Relaxed structures from a DFT study of Cl at the coincidence interface of Ir(111) with N-terminated wurtzite AlN(000-1)

They can include metastable forms and reference structures, such as a clean host or a free molecule. Learned potentials proposed many of the starting structures, and made any amorphous part.

A slab (Al36ClIr68N36, net moment 5.9 μB), relaxed in r2SCAN with the first 30 atoms held:
141
Lattice="8.1561 4.7089 0 -8.1561 4.7089 0 0 0 34.36" pbc="T T F"
N -0.908 1.564 13.789
N -3.626 3.134 13.798
N 1.811 3.134 13.798
N -3.626 6.273 13.789
N 1.811 6.273 13.789
N -0.908 7.843 13.798
N -6.345 4.703 13.885
N -0.908 4.703 13.885
N 4.53 4.703 13.885
Al -2.703 1.592 14.441
Al 2.735 1.592 14.441
Al 0.014 3.104 14.441
Al -2.753 4.704 14.441
Al 2.684 4.704 14.441
Al 8.121 4.704 14.441
Al 0.016 6.301 14.441
Al -2.704 7.813 14.441
Al 2.733 7.813 14.441
Ir -2.273 2.333 16.893
Ir 3.165 2.333 16.893
Ir 0.44 2.362 16.893
Ir -6.345 4.703 16.882
Ir -3.609 4.707 16.893
Ir -0.908 4.703 16.882
Ir 1.828 4.707 16.893
Ir 4.53 4.703 16.882
Ir 7.265 4.707 16.893
Ir 0.446 7.042 16.893
Ir -2.278 7.071 16.893
Ir 3.159 7.071 16.893
N -2.717 1.569 6.5
N -5.436 6.278 6.5
N 0.002 6.278 6.5
N 0.001 3.136 6.635
N -2.719 4.707 6.635
N 2.719 4.707 6.635
N -2.718 7.845 6.635
N 2.72 7.845 6.636
N 0 9.416 6.635
Al -0.979 1.567 6.966
Al -3.588 3.074 6.965
Al 1.85 3.074 6.965
Al -6.306 4.77 6.956
Al -0.869 4.77 6.956
Al 4.568 4.77 6.956
Al -3.698 6.276 6.966
Al 1.74 6.276 6.966
Al -0.869 7.783 6.965
N -0.892 1.566 8.91
N -3.633 3.149 8.909
N 1.804 3.149 8.909
N -6.352 4.691 8.896
N -0.915 4.691 8.896
N 4.522 4.691 8.896
N -3.61 6.275 8.91
N 1.827 6.275 8.91
N -0.915 7.857 8.909
Al -5.441 6.271 9.41
Al -0.003 6.271 9.411
Al 5.434 6.271 9.41
Al -0.003 3.139 9.45
Al 5.435 3.139 9.45
Al -2.715 4.704 9.45
Al 2.722 4.704 9.45
Al 2.716 7.848 9.45
Al 0.004 9.413 9.45
N -5.443 6.267 11.341
N -0.006 6.267 11.341
N 5.431 6.267 11.341
N -5.442 3.143 11.362
N -0.005 3.143 11.361
N 5.433 3.143 11.362
N -8.148 4.704 11.362
N -2.711 4.704 11.361
N 2.727 4.704 11.362
Al -0.91 1.565 11.893
Al -3.625 3.133 11.898
Al 1.812 3.133 11.898
Al -6.344 4.706 11.927
Al -0.906 4.706 11.928
Al 4.531 4.706 11.927
Al -3.628 6.274 11.893
Al 1.809 6.274 11.893
Al -0.906 7.842 11.898
Ir -0.911 1.561 19.108
Ir 1.819 1.557 19.094
Ir -4.999 3.913 19.089
Ir -2.271 3.929 19.091
Ir 0.439 3.911 19.091
Ir 3.168 3.931 19.091
Ir 5.877 3.913 19.095
Ir -3.63 6.276 19.109
Ir -0.9 6.269 19.091
Ir 1.808 6.276 19.108
Ir 4.536 6.266 19.095
Ir 0.448 8.639 19.096
Ir 0.457 0.795 21.317
Ir -3.626 3.135 21.292
Ir -0.917 3.141 21.312
Ir 1.806 3.134 21.291
Ir 4.518 3.139 21.318
Ir -4.979 5.475 21.32
Ir -2.26 5.487 21.304
Ir 0.447 5.477 21.305
Ir 3.165 5.487 21.32
Ir 5.885 5.492 21.316
Ir -0.91 7.849 21.3
Ir 1.804 7.848 21.317
Ir 3.154 2.36 23.527
Ir -6.351 4.703 23.517
Ir -3.638 4.709 23.53
Ir -0.911 4.706 23.516
Ir 1.817 4.71 23.531
Ir 4.53 4.703 23.518
Ir 7.244 4.7 23.526
Ir -2.272 7.058 23.535
Ir 0.454 7.059 23.535
Ir 3.185 7.067 23.528
Ir -2.269 2.354 23.556
Ir 0.45 2.352 23.553
Ir -2.263 3.922 25.744
Ir 0.44 3.922 25.74
Ir 3.129 3.91 25.75
Ir 5.91 3.913 25.708
Ir -0.909 6.27 25.735
Ir 0.424 8.618 25.71
Ir -0.909 1.611 25.777
Ir 1.789 1.621 25.803
Ir -4.951 3.913 25.753
Ir -3.64 6.24 25.755
Ir 1.823 6.241 25.755
Ir 4.548 6.33 25.807
Ir 0.403 0.605 27.819
Ir 4.584 3.153 27.816
Ir 5.934 5.313 27.822
Ir -5.02 5.426 27.834
Ir 3.192 5.412 27.834
Ir 1.751 7.862 27.816
Ir -2.261 5.678 27.891
Ir 0.444 5.683 27.895
Cl -0.909 5.159 29.741

A slab (Al36Ir68N36, net moment 5.9 μB), relaxed in r2SCAN with the first 30 atoms held:
140
Lattice="8.1561 4.7089 0 -8.1561 4.7089 0 0 0 34.36" pbc="T T F"
N -0.908 1.564 13.79
N -3.626 3.134 13.798
N 1.811 3.134 13.798
N -3.626 6.273 13.79
N 1.811 6.273 13.79
N -0.908 7.843 13.798
N -6.345 4.703 13.885
N -0.908 4.703 13.885
N 4.53 4.703 13.885
Al -2.703 1.592 14.441
Al 2.735 1.592 14.441
Al 0.014 3.105 14.441
Al -2.753 4.704 14.441
Al 2.684 4.704 14.441
Al 8.121 4.704 14.441
Al 0.016 6.301 14.441
Al -2.704 7.813 14.441
Al 2.733 7.813 14.441
Ir -2.273 2.333 16.893
Ir 3.165 2.333 16.893
Ir 0.44 2.362 16.893
Ir -6.345 4.703 16.882
Ir -3.61 4.707 16.893
Ir -0.908 4.703 16.882
Ir 1.828 4.707 16.893
Ir 4.53 4.703 16.882
Ir 7.265 4.707 16.893
Ir 0.446 7.042 16.893
Ir -2.278 7.071 16.893
Ir 3.159 7.071 16.893
N -2.717 1.569 6.499
N -5.436 6.278 6.499
N 0.001 6.278 6.499
N 0.001 3.136 6.635
N -2.719 4.707 6.635
N 2.718 4.707 6.635
N -2.718 7.845 6.635
N 2.72 7.845 6.635
N 0 9.416 6.635
Al -0.979 1.567 6.965
Al -3.588 3.074 6.965
Al 1.85 3.074 6.964
Al -6.307 4.77 6.957
Al -0.869 4.77 6.957
Al 4.568 4.77 6.957
Al -3.698 6.276 6.966
Al 1.74 6.276 6.965
Al -0.869 7.783 6.965
N -0.892 1.565 8.91
N -3.634 3.148 8.909
N 1.804 3.148 8.908
N -6.352 4.691 8.897
N -0.915 4.691 8.896
N 4.522 4.691 8.896
N -3.61 6.274 8.91
N 1.827 6.274 8.91
N -0.915 7.857 8.908
Al -5.441 6.271 9.41
Al -0.004 6.271 9.41
Al 5.434 6.271 9.41
Al -0.003 3.139 9.451
Al 5.435 3.139 9.451
Al -2.715 4.704 9.451
Al 2.722 4.704 9.451
Al 2.716 7.848 9.451
Al 0.003 9.413 9.451
N -5.443 6.267 11.341
N -0.006 6.267 11.34
N 5.431 6.267 11.341
N -5.442 3.143 11.362
N -0.005 3.143 11.362
N 5.432 3.143 11.362
N -2.711 4.703 11.362
N 2.726 4.704 11.362
N 0.008 9.412 11.362
Al -0.91 1.565 11.893
Al -3.625 3.132 11.898
Al 1.812 3.132 11.898
Al -6.343 4.706 11.927
Al -0.906 4.706 11.927
Al 4.531 4.706 11.927
Al -3.628 6.274 11.893
Al 1.809 6.274 11.893
Al -0.906 7.841 11.899
Ir -0.91 1.561 19.107
Ir 1.821 1.557 19.095
Ir -4.996 3.912 19.091
Ir -2.269 3.929 19.088
Ir 0.439 3.911 19.088
Ir 3.167 3.931 19.092
Ir 5.876 3.913 19.094
Ir -3.628 6.275 19.109
Ir -0.899 6.268 19.094
Ir 1.809 6.275 19.109
Ir 4.537 6.266 19.095
Ir 0.451 8.639 19.096
Ir 0.459 0.793 21.316
Ir -3.626 3.131 21.296
Ir -0.915 3.14 21.309
Ir 1.809 3.131 21.296
Ir 4.516 3.14 21.314
Ir -4.978 5.476 21.323
Ir -2.261 5.485 21.306
Ir 0.451 5.473 21.307
Ir 3.168 5.489 21.322
Ir 5.887 5.488 21.315
Ir 1.81 7.849 21.313
Ir -0.909 7.853 21.294
Ir 0.452 2.352 23.55
Ir 3.162 2.355 23.543
Ir -6.347 4.704 23.519
Ir -3.631 4.705 23.534
Ir -0.908 4.7 23.515
Ir 1.815 4.705 23.534
Ir 4.532 4.704 23.519
Ir 7.247 4.7 23.525
Ir -2.269 7.058 23.522
Ir 0.458 7.061 23.523
Ir 3.181 7.062 23.543
Ir -2.266 2.354 23.553
Ir 5.906 3.912 25.705
Ir -3.655 6.259 25.733
Ir -0.906 6.287 25.694
Ir 1.845 6.26 25.734
Ir 0.431 8.62 25.705
Ir -0.906 1.608 25.771
Ir 1.781 1.633 25.809
Ir -4.95 3.926 25.775
Ir -2.258 3.926 25.764
Ir 0.439 3.927 25.762
Ir 3.132 3.922 25.771
Ir 4.56 6.342 25.811
Ir 0.419 0.593 27.824
Ir 4.625 3.109 27.835
Ir 5.923 5.299 27.826
Ir -5.033 5.489 27.835
Ir 3.21 5.475 27.834
Ir -2.16 5.671 27.838
Ir 0.35 5.678 27.84
Ir 1.72 7.821 27.834

A slab (Al36ClIr68N36, net moment 5.9 μB), relaxed in r2SCAN with the first 30 atoms held:
141
Lattice="8.1561 4.7089 0 -8.1561 4.7089 0 0 0 34.36" pbc="T T F"
N -0.908 1.564 13.789
N -3.626 3.134 13.798
N 1.811 3.134 13.798
N -3.626 6.273 13.789
N 1.811 6.273 13.789
N -0.908 7.843 13.798
N -6.345 4.703 13.885
N -0.908 4.703 13.885
N 4.53 4.703 13.885
Al -2.703 1.592 14.441
Al 2.735 1.592 14.441
Al 0.014 3.104 14.441
Al -2.753 4.704 14.441
Al 2.684 4.704 14.441
Al 8.121 4.704 14.441
Al 0.016 6.301 14.441
Al -2.704 7.813 14.441
Al 2.733 7.813 14.441
Ir -2.273 2.333 16.893
Ir 3.165 2.333 16.893
Ir 0.44 2.362 16.893
Ir -6.345 4.703 16.882
Ir -3.609 4.707 16.893
Ir -0.908 4.703 16.882
Ir 1.828 4.707 16.893
Ir 4.53 4.703 16.882
Ir 7.265 4.707 16.893
Ir 0.446 7.042 16.893
Ir -2.278 7.071 16.893
Ir 3.159 7.071 16.893
N -2.717 1.568 6.5
N -5.436 6.277 6.5
N 0.001 6.277 6.5
N 0.001 3.136 6.635
N -2.719 4.706 6.635
N 2.718 4.706 6.635
N -2.718 7.844 6.635
N 2.72 7.844 6.635
N -0.001 9.415 6.635
Al -0.979 1.567 6.966
Al -3.588 3.073 6.965
Al 1.849 3.073 6.965
Al -6.307 4.769 6.957
Al -0.869 4.769 6.957
Al 4.568 4.769 6.957
Al -3.697 6.276 6.966
Al 1.74 6.276 6.966
Al -0.869 7.782 6.965
N -0.892 1.565 8.91
N -3.634 3.148 8.908
N 1.804 3.148 8.908
N -6.352 4.691 8.897
N -0.915 4.691 8.897
N 4.522 4.691 8.897
N -3.61 6.274 8.91
N 1.827 6.274 8.91
N -0.915 7.857 8.908
Al -5.441 6.27 9.41
Al -0.003 6.27 9.41
Al 5.434 6.27 9.41
Al -0.003 3.139 9.451
Al 5.435 3.139 9.451
Al -2.715 4.704 9.451
Al 2.722 4.704 9.451
Al 2.716 7.848 9.451
Al 0.004 9.413 9.451
N -5.443 6.266 11.341
N -0.006 6.267 11.341
N 5.431 6.266 11.341
N -5.442 3.142 11.362
N -0.005 3.142 11.362
N 5.433 3.142 11.362
N -2.711 4.703 11.362
N 2.727 4.703 11.362
N 0.008 9.412 11.362
Al -0.91 1.565 11.893
Al -3.625 3.132 11.899
Al 1.813 3.132 11.898
Al -6.343 4.706 11.927
Al -0.906 4.706 11.926
Al 4.531 4.706 11.926
Al -3.628 6.274 11.893
Al 1.809 6.274 11.893
Al -0.906 7.841 11.898
Ir -0.911 1.565 19.105
Ir 1.819 1.557 19.09
Ir -4.997 3.912 19.091
Ir -2.268 3.931 19.096
Ir 0.441 3.914 19.095
Ir 3.168 3.928 19.09
Ir 5.876 3.911 19.095
Ir -3.627 6.272 19.109
Ir -0.897 6.268 19.089
Ir 1.81 6.271 19.109
Ir 4.538 6.265 19.096
Ir 0.45 8.64 19.091
Ir 0.457 0.784 21.312
Ir -3.616 3.128 21.292
Ir -0.909 3.135 21.315
Ir 1.805 3.134 21.293
Ir 4.516 3.135 21.325
Ir -4.99 5.484 21.309
Ir -2.254 5.495 21.31
Ir 0.451 5.49 21.326
Ir 3.178 5.486 21.31
Ir 5.896 5.479 21.316
Ir -0.91 7.848 21.293
Ir 1.8 7.85 21.309
Ir -2.274 2.355 23.532
Ir 3.172 2.351 23.536
Ir -6.35 4.707 23.513
Ir -3.625 4.71 23.517
Ir -0.908 4.702 23.522
Ir 1.814 4.699 23.534
Ir 4.531 4.706 23.521
Ir -2.26 7.058 23.531
Ir 0.452 7.058 23.535
Ir 3.168 7.054 23.517
Ir 0.455 2.35 23.554
Ir 7.248 4.703 23.557
Ir -4.968 3.912 25.688
Ir -2.28 3.905 25.722
Ir -3.621 6.305 25.731
Ir 1.79 6.258 25.73
Ir 4.535 6.292 25.724
Ir -0.885 1.555 25.776
Ir 1.805 1.553 25.764
Ir 0.474 3.861 25.797
Ir 3.15 3.888 25.759
Ir 5.954 3.932 25.797
Ir -0.891 6.306 25.759
Ir 0.459 8.639 25.763
Ir 4.588 3.144 27.831
Ir -4.905 5.316 27.821
Ir 0.472 5.44 27.831
Ir -2.359 5.476 27.839
Ir 3.138 5.575 27.839
Ir 2 7.86 27.821
Ir -0.999 3.286 27.877
Ir 5.717 5.495 27.876
Cl -1.671 2.008 29.733

A slab (Al36Ir68N36, net moment 5.9 μB), relaxed in r2SCAN with the first 30 atoms held:
140
Lattice="8.1561 4.7089 0 -8.1561 4.7089 0 0 0 34.36" pbc="T T F"
N -0.908 1.564 13.79
N -3.626 3.134 13.798
N 1.811 3.134 13.798
N -3.626 6.273 13.79
N 1.811 6.273 13.79
N -0.908 7.843 13.798
N -6.345 4.703 13.885
N -0.908 4.703 13.885
N 4.53 4.703 13.885
Al -2.703 1.592 14.441
Al 2.735 1.592 14.441
Al 0.014 3.105 14.441
Al -2.753 4.704 14.441
Al 2.684 4.704 14.441
Al 8.121 4.704 14.441
Al 0.016 6.301 14.441
Al -2.704 7.813 14.441
Al 2.733 7.813 14.441
Ir -2.273 2.333 16.893
Ir 3.165 2.333 16.893
Ir 0.44 2.362 16.893
Ir -6.345 4.703 16.882
Ir -3.61 4.707 16.893
Ir -0.908 4.703 16.882
Ir 1.828 4.707 16.893
Ir 4.53 4.703 16.882
Ir 7.265 4.707 16.893
Ir 0.446 7.042 16.893
Ir -2.278 7.071 16.893
Ir 3.159 7.071 16.893
N -2.717 1.568 6.5
N -5.436 6.277 6.5
N 0.001 6.277 6.5
N 0.001 3.136 6.635
N -2.719 4.707 6.635
N 2.719 4.707 6.635
N -2.718 7.845 6.635
N 2.72 7.845 6.635
N 0 9.416 6.635
Al -0.978 1.567 6.966
Al -3.588 3.074 6.965
Al 1.849 3.074 6.965
Al -6.307 4.769 6.956
Al -0.869 4.769 6.957
Al 4.568 4.769 6.957
Al -3.697 6.276 6.966
Al 1.74 6.276 6.966
Al -0.869 7.783 6.965
N -0.891 1.565 8.91
N -3.633 3.148 8.909
N 1.804 3.148 8.909
N -6.352 4.691 8.896
N -0.915 4.691 8.897
N 4.522 4.691 8.897
N -3.61 6.274 8.91
N 1.827 6.274 8.91
N -0.915 7.857 8.909
Al -5.441 6.27 9.41
Al -0.003 6.271 9.41
Al 5.434 6.271 9.41
Al -0.003 3.139 9.451
Al 5.435 3.139 9.451
Al -2.715 4.704 9.451
Al 2.722 4.704 9.451
Al 2.716 7.848 9.451
Al 0.004 9.413 9.451
N -5.443 6.267 11.341
N -0.006 6.266 11.341
N 5.431 6.266 11.341
N -5.442 3.142 11.362
N -0.005 3.142 11.362
N 5.433 3.142 11.362
N -2.711 4.703 11.362
N 2.727 4.703 11.362
N 0.008 9.412 11.362
Al -0.91 1.565 11.893
Al -3.625 3.132 11.898
Al 1.813 3.132 11.898
Al -6.343 4.706 11.927
Al -0.906 4.706 11.926
Al 4.531 4.706 11.927
Al -3.628 6.274 11.893
Al 1.809 6.274 11.893
Al -0.906 7.841 11.898
Ir -0.912 1.565 19.107
Ir 1.818 1.558 19.088
Ir -4.997 3.912 19.093
Ir -2.268 3.931 19.095
Ir 0.439 3.915 19.093
Ir 3.167 3.929 19.093
Ir 5.875 3.912 19.094
Ir -3.627 6.271 19.109
Ir -0.899 6.268 19.092
Ir 1.81 6.272 19.109
Ir 4.538 6.266 19.095
Ir 0.448 8.641 19.089
Ir 0.457 0.784 21.308
Ir -3.62 3.131 21.294
Ir -0.908 3.138 21.315
Ir 1.806 3.136 21.296
Ir 4.514 3.135 21.322
Ir -4.994 5.486 21.306
Ir -2.258 5.498 21.313
Ir 0.45 5.492 21.323
Ir 3.173 5.488 21.313
Ir 5.894 5.477 21.315
Ir -0.911 7.846 21.296
Ir 1.796 7.853 21.306
Ir 0.453 2.349 23.55
Ir -2.272 2.355 23.525
Ir 3.171 2.356 23.535
Ir -6.351 4.708 23.514
Ir -3.627 4.71 23.522
Ir -0.911 4.704 23.519
Ir 1.807 4.696 23.543
Ir 4.528 4.708 23.519
Ir -2.26 7.066 23.541
Ir 0.449 7.057 23.534
Ir 3.168 7.056 23.522
Ir 7.249 4.705 23.552
Ir -4.975 3.917 25.694
Ir -2.286 3.908 25.705
Ir -3.624 6.313 25.734
Ir 1.782 6.258 25.733
Ir 4.529 6.295 25.705
Ir -0.871 1.548 25.772
Ir 1.809 1.554 25.763
Ir 0.493 3.863 25.809
Ir 3.152 3.888 25.772
Ir 5.962 3.915 25.809
Ir -0.887 6.304 25.772
Ir 0.46 8.636 25.762
Ir -1.09 3.205 27.825
Ir 4.543 3.181 27.834
Ir -4.878 5.308 27.839
Ir -2.336 5.425 27.835
Ir 0.423 5.457 27.835
Ir 3.192 5.583 27.835
Ir 5.74 5.616 27.825
Ir 2.021 7.845 27.838

A slab (Al36ClIr69N36, net moment 5.9 μB), relaxed in r2SCAN with the first 30 atoms held:
142
Lattice="8.1561 4.7089 0 -8.1561 4.7089 0 0 0 34.36" pbc="T T F"
N -0.908 1.564 13.789
N -3.626 3.134 13.798
N 1.811 3.134 13.798
N -3.626 6.273 13.789
N 1.811 6.273 13.789
N -0.908 7.843 13.798
N -6.345 4.703 13.885
N -0.908 4.703 13.885
N 4.53 4.703 13.885
Al -2.703 1.592 14.441
Al 2.735 1.592 14.441
Al 0.014 3.104 14.441
Al -2.753 4.704 14.441
Al 2.684 4.704 14.441
Al 8.121 4.704 14.441
Al 0.016 6.301 14.441
Al -2.704 7.813 14.441
Al 2.733 7.813 14.441
Ir -2.273 2.333 16.893
Ir 3.165 2.333 16.893
Ir 0.44 2.362 16.893
Ir -6.345 4.703 16.882
Ir -3.609 4.707 16.893
Ir -0.908 4.703 16.882
Ir 1.828 4.707 16.893
Ir 4.53 4.703 16.882
Ir 7.265 4.707 16.893
Ir 0.446 7.042 16.893
Ir -2.278 7.071 16.893
Ir 3.159 7.071 16.893
N -2.717 1.568 6.499
N -5.436 6.277 6.499
N 0.001 6.277 6.499
N 0.001 3.136 6.635
N -2.719 4.706 6.635
N 2.718 4.706 6.635
N -2.718 7.845 6.635
N 2.72 7.845 6.635
N 0 9.415 6.635
Al -0.979 1.567 6.965
Al -3.588 3.073 6.964
Al 1.849 3.073 6.965
Al -6.307 4.769 6.956
Al -0.869 4.769 6.956
Al 4.568 4.769 6.956
Al -3.697 6.276 6.965
Al 1.74 6.276 6.965
Al -0.869 7.782 6.964
N -0.892 1.565 8.91
N -3.633 3.148 8.908
N 1.804 3.148 8.908
N -6.352 4.691 8.896
N -0.915 4.691 8.896
N 4.522 4.691 8.896
N -3.61 6.274 8.91
N 1.827 6.274 8.91
N -0.915 7.857 8.908
Al -5.441 6.271 9.41
Al -0.004 6.27 9.41
Al 5.434 6.271 9.41
Al -0.003 3.139 9.451
Al 5.435 3.139 9.451
Al -2.715 4.704 9.451
Al 2.722 4.704 9.451
Al 2.716 7.848 9.451
Al 0.004 9.413 9.451
N -5.443 6.266 11.341
N -0.006 6.267 11.34
N 5.431 6.267 11.34
N -5.442 3.142 11.362
N -0.005 3.143 11.362
N 5.432 3.142 11.362
N -2.711 4.703 11.362
N 2.726 4.703 11.362
N 0.008 9.412 11.362
Al -0.91 1.565 11.893
Al -3.625 3.132 11.898
Al 1.812 3.132 11.898
Al -6.343 4.706 11.927
Al -0.906 4.706 11.927
Al 4.531 4.706 11.927
Al -3.628 6.274 11.893
Al 1.809 6.274 11.893
Al -0.906 7.841 11.898
Ir -0.909 1.563 19.11
Ir 1.821 1.558 19.093
Ir -4.998 3.912 19.089
Ir -2.27 3.93 19.094
Ir 0.441 3.912 19.092
Ir 3.169 3.93 19.094
Ir 5.878 3.914 19.089
Ir -3.63 6.274 19.109
Ir -0.898 6.268 19.093
Ir 1.811 6.274 19.11
Ir 4.538 6.267 19.092
Ir 0.449 8.64 19.093
Ir 0.457 0.789 21.322
Ir -3.625 3.136 21.293
Ir -0.916 3.142 21.313
Ir 1.807 3.137 21.292
Ir 4.527 3.138 21.315
Ir -4.984 5.479 21.313
Ir -2.261 5.494 21.316
Ir 0.449 5.482 21.312
Ir 3.171 5.493 21.322
Ir 5.887 5.483 21.309
Ir -0.908 7.842 21.293
Ir 1.801 7.849 21.31
Ir -2.268 2.349 23.536
Ir 0.456 2.35 23.544
Ir 3.169 2.354 23.527
Ir -6.342 4.704 23.514
Ir -3.627 4.702 23.543
Ir -0.906 4.704 23.518
Ir 1.812 4.706 23.545
Ir 4.532 4.704 23.514
Ir 7.245 4.697 23.533
Ir -2.262 7.062 23.544
Ir 0.455 7.065 23.538
Ir 3.18 7.068 23.532
Ir 1.827 1.595 25.74
Ir 3.151 3.894 25.738
Ir 4.524 6.305 25.747
Ir 0.421 8.622 25.748
Ir -0.902 1.579 25.766
Ir -4.96 3.906 25.767
Ir -2.28 3.899 25.758
Ir 0.462 3.917 25.752
Ir 5.915 3.909 25.766
Ir -3.593 6.261 25.772
Ir -0.892 6.297 25.759
Ir 1.805 6.27 25.764
Ir 0.544 0.777 27.825
Ir 4.452 3.149 27.848
Ir 3.211 5.409 27.824
Ir -2.252 5.464 27.841
Ir 5.818 5.542 27.847
Ir 1.734 7.896 27.843
Ir -0.986 3.026 27.905
Ir -5.015 5.565 27.855
Ir 0.532 5.622 27.917
Cl -0.858 4.686 29.701

A slab (Al36ClIr69N36, net moment 5.9 μB), relaxed in r2SCAN with the first 30 atoms held:
142
Lattice="8.1561 4.7089 0 -8.1561 4.7089 0 0 0 34.36" pbc="T T F"
N -0.908 1.564 13.789
N -3.626 3.134 13.798
N 1.811 3.134 13.798
N -3.626 6.273 13.789
N 1.811 6.273 13.789
N -0.908 7.843 13.798
N -6.345 4.703 13.885
N -0.908 4.703 13.885
N 4.53 4.703 13.885
Al -2.703 1.592 14.441
Al 2.735 1.592 14.441
Al 0.014 3.104 14.441
Al -2.753 4.704 14.441
Al 2.684 4.704 14.441
Al 8.121 4.704 14.441
Al 0.016 6.301 14.441
Al -2.704 7.813 14.441
Al 2.733 7.813 14.441
Ir -2.273 2.333 16.893
Ir 3.165 2.333 16.893
Ir 0.44 2.362 16.893
Ir -6.345 4.703 16.882
Ir -3.609 4.707 16.893
Ir -0.908 4.703 16.882
Ir 1.828 4.707 16.893
Ir 4.53 4.703 16.882
Ir 7.265 4.707 16.893
Ir 0.446 7.042 16.893
Ir -2.278 7.071 16.893
Ir 3.159 7.071 16.893
N -2.717 1.568 6.5
N -5.436 6.277 6.5
N 0.002 6.277 6.5
N 0.001 3.136 6.635
N -2.719 4.706 6.635
N 2.719 4.706 6.635
N -2.718 7.845 6.635
N 2.72 7.845 6.635
N 0 9.415 6.635
Al -0.978 1.567 6.965
Al -3.588 3.073 6.965
Al 1.85 3.073 6.965
Al -6.306 4.769 6.956
Al -0.869 4.769 6.956
Al 4.568 4.769 6.956
Al -3.697 6.276 6.965
Al 1.74 6.276 6.965
Al -0.869 7.782 6.965
N -0.891 1.565 8.91
N -3.633 3.148 8.908
N 1.804 3.148 8.908
N -6.352 4.691 8.896
N -0.915 4.691 8.896
N 4.523 4.691 8.896
N -3.61 6.274 8.91
N 1.827 6.274 8.91
N -0.915 7.857 8.908
Al -5.441 6.27 9.41
Al -0.003 6.27 9.41
Al 5.434 6.27 9.41
Al -0.003 3.139 9.451
Al 5.435 3.139 9.451
Al -2.715 4.704 9.451
Al 2.723 4.704 9.451
Al 2.716 7.848 9.451
Al 0.004 9.413 9.451
N -5.443 6.266 11.341
N -0.006 6.266 11.341
N 5.431 6.266 11.34
N -5.442 3.142 11.362
N -0.005 3.142 11.362
N 5.433 3.142 11.362
N -2.711 4.703 11.362
N 2.727 4.703 11.362
N 0.008 9.412 11.362
Al -0.91 1.565 11.893
Al -3.625 3.132 11.898
Al 1.813 3.132 11.898
Al -6.343 4.706 11.927
Al -0.906 4.706 11.927
Al 4.531 4.706 11.927
Al -3.628 6.274 11.893
Al 1.809 6.274 11.893
Al -0.906 7.841 11.898
Ir -0.91 1.563 19.109
Ir 1.821 1.558 19.092
Ir -4.998 3.911 19.092
Ir -2.269 3.93 19.09
Ir 0.441 3.912 19.092
Ir 3.169 3.93 19.095
Ir 5.877 3.914 19.089
Ir -3.629 6.273 19.11
Ir -0.899 6.269 19.093
Ir 1.811 6.273 19.109
Ir 4.537 6.267 19.093
Ir 0.449 8.64 19.093
Ir 0.457 0.788 21.32
Ir -3.623 3.137 21.293
Ir -0.918 3.141 21.313
Ir 1.807 3.135 21.293
Ir 4.526 3.138 21.314
Ir -4.983 5.477 21.312
Ir -2.262 5.491 21.317
Ir 0.448 5.48 21.31
Ir 3.174 5.495 21.322
Ir 5.887 5.483 21.309
Ir -0.91 7.842 21.293
Ir 1.803 7.848 21.312
Ir -2.269 2.347 23.538
Ir 0.455 2.35 23.541
Ir 3.168 2.355 23.526
Ir -6.344 4.705 23.514
Ir -3.63 4.701 23.546
Ir -0.903 4.705 23.52
Ir 1.81 4.701 23.536
Ir 4.532 4.703 23.515
Ir 7.247 4.695 23.53
Ir -2.265 7.062 23.541
Ir 0.452 7.065 23.525
Ir 3.17 7.06 23.551
Ir 1.829 1.598 25.739
Ir -2.273 3.905 25.749
Ir 3.151 3.899 25.739
Ir 1.811 6.276 25.744
Ir 0.428 8.619 25.745
Ir -0.905 1.579 25.767
Ir -4.956 3.91 25.775
Ir 0.464 3.905 25.777
Ir 5.922 3.909 25.765
Ir -3.592 6.26 25.769
Ir -0.905 6.3 25.765
Ir 4.534 6.31 25.756
Ir 0.54 0.776 27.825
Ir 4.459 3.147 27.846
Ir 3.2 5.404 27.823
Ir 5.832 5.504 27.844
Ir 1.711 7.875 27.848
Ir -0.955 3.051 27.908
Ir -2.243 5.451 27.858
Ir -5.037 5.592 27.855
Ir 0.505 5.6 27.855
Cl -1.701 4.249 29.837
